Relaxed crystal structures

Pt3Cu3Al2 (Pmmm), relaxed in PBEsol:
{"group": "Pmmm", "cell": {"a": 3.837, "b": 3.894, "c": 7.109}, "sites": [["Pt", "1a", 0, 0, 0], ["Pt", "1c", 0, 0, 0.5], ["Pt", "1f", 0.5, 0.5, 0], ["Cu", "1h", 0.5, 0.5, 0.5], ["Cu", "2r", 0, 0.5, 0.2559], ["Al", "2s", 0.5, 0, 0.2488]]}
